Relaxed structures: MgZn2As2

In MgZn2As2, a fraction x of the As atoms was replaced by Sb. Every composition used one cell of 10 atoms with 4 of these sites, and the atoms and the lattice relaxed.

MgZn2As2 (C2/m), relaxed in PBEsol:
{"group": "C2/m", "cell": {"a": 6.983, "b": 4.035, "c": 6.651, "beta": 90.02}, "sites": [["As", "4i", 0.1667, 0.5, 0.7621], ["Mg", "2a", 0, 0, 0], ["Zn", "4i", 0.1668, 0.5, 0.3748]]}

MgZn2Sb2 (C2/m), relaxed in PBEsol:
{"group": "C2/m", "cell": {"a": 7.441, "b": 4.298, "c": 7.181, "beta": 90.01}, "sites": [["Mg", "2a", 0, 0, 0], ["Sb", "4i", 0.167, 0.5, 0.2357], ["Zn", "4i", 0.1664, 0.5, 0.6167]]}
